Relaxed structures: NiAl(110) on Ti-ended Ti3SiC2(0001) (312 MAX structure)

The metal film is strained to fit the substrate, and the learned potential PET-MAD placed it. DFT then relaxed the substrate's upper half and the film's two nearest planes, with the rest of the film rigid.

The substrate's slab alone (44 C, 22 Si and 66 Ti atoms), relaxed in r2SCAN+rVV10:
132
Lattice="7.6538 -2.6514 0 3.0615 10.6054 0 0 0 35.3039" pbc="T T F"
Si 3.06 -0.002 5.5
Si 6.122 -0.002 5.5
Si 1.529 2.65 5.5
Si 4.591 2.65 5.5
Si 7.652 2.65 5.5
Si 3.06 5.301 5.5
Si 6.121 5.301 5.5
Si 9.183 5.301 5.5
Si 4.591 7.952 5.5
Si 7.652 7.952 5.5
Si 10.714 7.952 5.5
Ti 6.123 -1.768 7.644
Ti 1.53 0.884 7.644
Ti 4.592 0.884 7.644
Ti 7.654 0.884 7.644
Ti 3.061 3.535 7.644
Ti 6.123 3.535 7.644
Ti 9.184 3.535 7.644
Ti 4.592 6.186 7.644
Ti 7.653 6.186 7.644
Ti 3.061 8.838 7.644
Ti 6.123 8.838 7.644
C 4.592 -0.884 8.748
C 7.654 -0.884 8.748
C 3.061 1.767 8.748
C 6.123 1.767 8.748
C 1.531 4.419 8.748
C 4.592 4.419 8.748
C 7.654 4.419 8.748
C 3.061 7.07 8.748
C 6.123 7.07 8.748
C 9.184 7.07 8.748
C 4.592 9.721 8.748
Ti 0 0 10.032
Ti 3.062 0 10.032
Ti 6.123 0 10.032
Ti 1.531 2.651 10.032
Ti 4.592 2.651 10.032
Ti 7.654 2.651 10.032
Ti 3.062 5.303 10.032
Ti 6.123 5.303 10.032
Ti 9.185 5.303 10.032
Ti 4.592 7.954 10.032
Ti 7.654 7.954 10.032
C 6.123 -1.768 11.312
C 1.531 0.884 11.312
C 4.592 0.884 11.312
C 7.654 0.884 11.312
C 3.061 3.535 11.312
C 6.123 3.535 11.312
C 9.184 3.535 11.312
C 4.592 6.186 11.312
C 7.654 6.186 11.312
C 3.061 8.838 11.312
C 6.123 8.838 11.312
Ti 4.592 -0.884 12.421
Ti 7.654 -0.884 12.421
Ti 3.062 1.768 12.421
Ti 6.123 1.768 12.421
Ti 1.531 4.419 12.421
Ti 4.592 4.419 12.421
Ti 7.654 4.419 12.421
Ti 3.062 7.07 12.421
Ti 6.123 7.07 12.421
Ti 9.185 7.07 12.421
Ti 4.592 9.722 12.421
Si 0 0 14.446
Si 3.061 0 14.446
Si 6.123 0 14.446
Si 1.531 2.651 14.446
Si 4.592 2.651 14.446
Si 7.654 2.651 14.446
Si 3.062 5.303 14.446
Si 6.123 5.303 14.446
Si 9.185 5.303 14.446
Si 4.592 7.954 14.446
Si 7.654 7.954 14.446
Ti 4.593 -0.884 16.487
Ti 7.654 -0.884 16.487
Ti 3.062 1.767 16.487
Ti 6.123 1.767 16.487
Ti 1.531 4.418 16.487
Ti 4.592 4.418 16.487
Ti 7.654 4.418 16.487
Ti 3.062 7.07 16.487
Ti 6.123 7.07 16.487
Ti 9.185 7.07 16.487
Ti 4.592 9.721 16.487
C 6.123 -1.768 17.59
C 1.531 0.883 17.59
C 4.593 0.883 17.59
C 7.654 0.883 17.59
C 3.062 3.534 17.59
C 6.123 3.534 17.59
C 9.185 3.534 17.59
C 4.593 6.186 17.59
C 7.654 6.186 17.59
C 3.062 8.837 17.59
C 6.123 8.837 17.59
Ti 0.001 -0.001 18.853
Ti 3.062 -0.001 18.853
Ti 6.124 -0.001 18.853
Ti 1.532 2.651 18.853
Ti 4.593 2.651 18.853
Ti 7.655 2.651 18.853
Ti 3.062 5.302 18.853
Ti 6.124 5.302 18.853
Ti 9.185 5.302 18.853
Ti 4.593 7.953 18.853
Ti 7.655 7.953 18.853
C 4.593 -0.885 20.187
C 7.655 -0.885 20.187
C 3.062 1.767 20.187
C 6.124 1.767 20.187
C 1.532 4.418 20.187
C 4.593 4.418 20.187
C 7.655 4.418 20.187
C 3.062 7.069 20.187
C 6.124 7.069 20.187
C 9.185 7.069 20.187
C 4.593 9.721 20.187
Ti 6.124 -1.769 21.218
Ti 1.532 0.883 21.218
Ti 4.593 0.883 21.218
Ti 7.655 0.883 21.218
Ti 3.063 3.534 21.218
Ti 6.124 3.534 21.218
Ti 9.186 3.534 21.218
Ti 4.593 6.186 21.218
Ti 7.655 6.186 21.218
Ti 3.063 8.837 21.218
Ti 6.124 8.837 21.218

The strained film alone (32 Al and 32 Ni atoms), relaxed in r2SCAN+rVV10:
64
Lattice="7.6538 -2.6514 0 3.0615 10.6054 0 0 0 35.3039" pbc="T T F"
Al 6.878 -1.163 23.364
Al 3.051 0.163 23.364
Al 7.643 1.488 23.364
Al 3.817 2.814 23.364
Al 8.409 4.14 23.364
Al 4.582 5.465 23.364
Al 9.174 6.791 23.364
Al 5.347 8.117 23.364
Ni 5.347 0.825 23.564
Ni 1.52 2.151 23.564
Ni 6.113 3.476 23.564
Ni 2.286 4.802 23.564
Ni 6.878 6.128 23.564
Ni 3.051 7.453 23.564
Ni 7.644 8.779 23.564
Ni 3.817 10.105 23.564
Al 4.964 -0.5 25.508
Ni 7.26 0.162 25.529
Al 1.137 0.825 25.508
Ni 3.433 1.488 25.529
Al 5.729 2.151 25.508
Ni 8.025 2.814 25.529
Al 1.902 3.477 25.508
Ni 4.198 4.139 25.529
Al 6.495 4.802 25.508
Ni 8.791 5.465 25.529
Al 2.668 6.128 25.508
Ni 4.964 6.791 25.529
Al 7.26 7.454 25.508
Ni 9.556 8.116 25.529
Al 3.433 8.779 25.508
Ni 5.729 9.442 25.529
Al 6.876 -1.163 27.558
Al 3.049 0.163 27.558
Ni 5.346 0.825 27.558
Al 7.642 1.488 27.558
Ni 1.519 2.151 27.558
Al 3.815 2.814 27.558
Ni 6.111 3.477 27.558
Al 8.407 4.14 27.558
Ni 2.284 4.803 27.558
Al 4.58 5.465 27.558
Ni 6.876 6.128 27.558
Al 9.173 6.791 27.558
Ni 3.05 7.454 27.558
Al 5.346 8.117 27.558
Ni 7.642 8.78 27.558
Ni 3.815 10.105 27.558
Al 4.963 -0.5 29.579
Ni 7.259 0.163 29.579
Al 1.136 0.826 29.579
Ni 3.432 1.488 29.579
Al 5.728 2.151 29.579
Ni 8.024 2.814 29.579
Al 1.901 3.477 29.579
Ni 4.198 4.14 29.579
Al 6.494 4.803 29.579
Ni 8.79 5.465 29.579
Al 2.667 6.128 29.579
Ni 4.963 6.791 29.579
Al 7.259 7.454 29.579
Ni 9.555 8.117 29.579
Al 3.432 8.78 29.579
Ni 5.728 9.442 29.579
